Relaxed structures from a DFT study of gaseous ZrMe; name: methylzirconium

They can include metastable forms and fragments. An ion may have rearranged or come apart. Learned potentials proposed many of the starting structures.

The neutral form of ZrMe (1 C, 3 H and 1 Zr atoms, doublet), relaxed in ωB97X-D3(BJ):
5
pbc="F F F"
Zr 0.522 -1.126 1.51
C -0.052 0.118 -0.16
H -1.04 0.555 0.037
H -0.104 -0.476 -1.083
H 0.673 0.93 -0.303

The cation of ZrMe (1 C, 3 H and 1 Zr atoms, charge +1, triplet), relaxed in ωB97X-D3(BJ):
5
pbc="F F F"
Zr 0.414 -1.132 1.499
C -0.043 0.117 -0.152
H -1.029 0.582 -0.02
H -0.054 -0.477 -1.076
H 0.711 0.91 -0.25

The anion of ZrMe (1 C, 3 H and 1 Zr atoms, charge -1, triplet), relaxed in ωB97X-D3(BJ):
5
pbc="F F F"
Zr 1.136 0.925 -1.449
C -0.116 -0.096 0.15
H -0.922 0.566 0.511
H -0.591 -1.014 -0.236
H 0.493 -0.381 1.024
